Relaxed crystal structures

Cu2InGaTe2Se2 (C2), relaxed in r2SCAN+rVV10:
{"group": "C2", "cell": {"a": 8.336, "b": 11.744, "c": 5.893, "beta": 134.89}, "sites": [["Cu", "2a", 0, 0, 0], ["Cu", "2b", 0, 0.2748, 0.5], ["In", "2a", 0, 0.5055, 0], ["Ga", "2b", 0, 0.769, 0.5], ["Te", "4c", 0.2236, 0.1433, 0.9858], ["Se", "4c", 0.2354, 0.8826, 0.4725]]}

Li2InGaTe2Se2 (C2), relaxed in r2SCAN+rVV10:
{"group": "C2", "cell": {"a": 8.698, "b": 11.667, "c": 6.258, "beta": 136.06}, "sites": [["Li", "2a", 0, 0, 0], ["Li", "2b", 0, 0.2948, 0.5], ["In", "2a", 0, 0.5202, 0], ["Ga", "2b", 0, 0.7776, 0.5], ["Te", "4c", 0.2372, 0.1532, 0.0018], ["Se", "4c", 0.2349, 0.8926, 0.5041]]}

LiZn2InTe4 (P2221), relaxed in r2SCAN+rVV10:
{"group": "P222_1", "cell": {"a": 6.219, "b": 12.488, "c": 6.194}, "sites": [["Li", "2c", 0, 0.1303, 0.25], ["In", "2d", 0.5, 0.8685, 0.25], ["Zn", "2c", 0, 0.619, 0.25], ["Zn", "2d", 0.5, 0.3811, 0.25], ["Te", "2a", 0.2352, 0, 0], ["Te", "2b", 0.2486, 0.5, 0], ["Te", "4e", 0.7591, 0.2623, 0.0081]]}

LiMg3InTeSe4 (P1), relaxed in r2SCAN+rVV10:
{"group": "P1", "cell": {"a": 7.376, "b": 7.375, "c": 6.023, "alpha": 66.09, "beta": 65.82, "gamma": 80.65}, "sites": [["Te", "1a", 0, 0, 0], ["In", "1a", 0.6828, 0.1063, 0.8335], ["Mg", "1a", 0.3135, 0.896, 0.6111], ["Mg", "1a", 0.8906, 0.6819, 0.4891], ["Mg", "1a", 0.1007, 0.3284, 0.0497], ["Li", "1a", 0.4904, 0.5041, 0.2536], ["Se", "1a", 0.7881, 0.4114, 0.3947], ["Se", "1a", 0.1996, 0.598, 0.5952], ["Se", "1a", 0.5846, 0.7963, 0.8051], ["Se", "1a", 0.3981, 0.2108, 0.1913]]}

CuBe2InTe4 (I-4), relaxed in r2SCAN+rVV10:
{"group": "I-4", "cell": {"a": 5.942, "c": 11.707}, "sites": [["Be", "2a", 0, 0, 0], ["Be", "2c", 0, 0.5, 0.25], ["In", "2b", 0, 0, 0.5], ["Cu", "2d", 0, 0.5, 0.75], ["Te", "8g", 0.2333, 0.2169, 0.8669]]}

Li2InAlTeSe3 (Pc), relaxed in r2SCAN+rVV10:
{"group": "Pn", "cell": {"a": 8.503, "b": 7.112, "c": 6.872, "beta": 91.08}, "sites": [["In", "2a", 0.125, 0.8328, 0], ["Al", "2a", 0.8632, 0.668, 0.516], ["Li", "2a", 0.6209, 0.7996, 0.0194], ["Li", "2a", 0.3904, 0.6467, 0.5185], ["Te", "2a", 0.1201, 0.831, 0.4037], ["Se", "2a", 0.8696, 0.6757, 0.865], ["Se", "2a", 0.6313, 0.8169, 0.3887], ["Se", "2a", 0.371, 0.6451, 0.8889]]}

Cs2InGaTeS3 (Cm), relaxed in r2SCAN+rVV10:
{"group": "Cm", "cell": {"a": 8.432, "b": 12.234, "c": 6.389, "beta": 123.72}, "sites": [["Cs", "4b", 0, 0.2016, 0], ["In", "2a", 0.4953, 0, 0.7803], ["Ga", "2a", 0.5073, 0, 0.3033], ["Te", "2a", 0.8087, 0, 0.2771], ["S", "2a", 0.2577, 0, 0.8919], ["S", "4b", 0.492, 0.1483, 0.5127]]}

Cs2InAlTe4 (C2), relaxed in r2SCAN+rVV10:
{"group": "C2", "cell": {"a": 8.247, "b": 13.114, "c": 6.806, "beta": 115.49}, "sites": [["In", "2a", 0, 0, 0], ["Al", "2b", 0, 0.0096, 0.5], ["Cs", "2a", 0, 0.3707, 0], ["Cs", "2b", 0, 0.638, 0.5], ["Te", "4c", 0.1956, 0.1223, 0.8429], ["Te", "4c", 0.8012, 0.89, 0.6214]]}

Li3InSiTeSe4 (P21), relaxed in r2SCAN:
{"group": "P2_1", "cell": {"a": 10.938, "b": 6.828, "c": 7.353, "beta": 110.36}, "sites": [["Si", "2a", 0.0019, 0, 0.1788], ["Li", "2a", 0.2142, 0.0461, 0.7734], ["In", "2a", 0.4018, 0.0399, 0.3375], ["Li", "2a", 0.6059, 0.0487, 0.967], ["Li", "2a", 0.7885, 0.0382, 0.5456], ["Te", "2a", 0.0008, 0.3787, 0.1504], ["Se", "2a", 0.1755, 0.4138, 0.7609], ["Se", "2a", 0.4018, 0.4212, 0.3659], ["Se", "2a", 0.592, 0.4123, 0.9777], ["Se", "2a", 0.8097, 0.4173, 0.5775]]}

Cs2InGaTeS3 (C2/c), relaxed in r2SCAN+rVV10:
{"group": "C2/c", "cell": {"a": 11.325, "b": 11.334, "c": 16.703, "beta": 99.98}, "sites": [["Cs", "8f", 0.4714, 0.1866, 0.1173], ["Cs", "8f", 0.2121, 0.0713, 0.6164], ["In", "8f", 0.0977, 0.3004, 0.1681], ["Ga", "8f", 0.1337, 0.0691, 0.3306], ["S", "4e", 0, 0.9488, 0.25], ["S", "4e", 0, 0.439, 0.25], ["S", "8f", 0.2461, 0.1744, 0.2548], ["S", "8f", 0.9485, 0.1795, 0.079], ["Te", "8f", 0.2199, 0.4333, 0.0703]]}
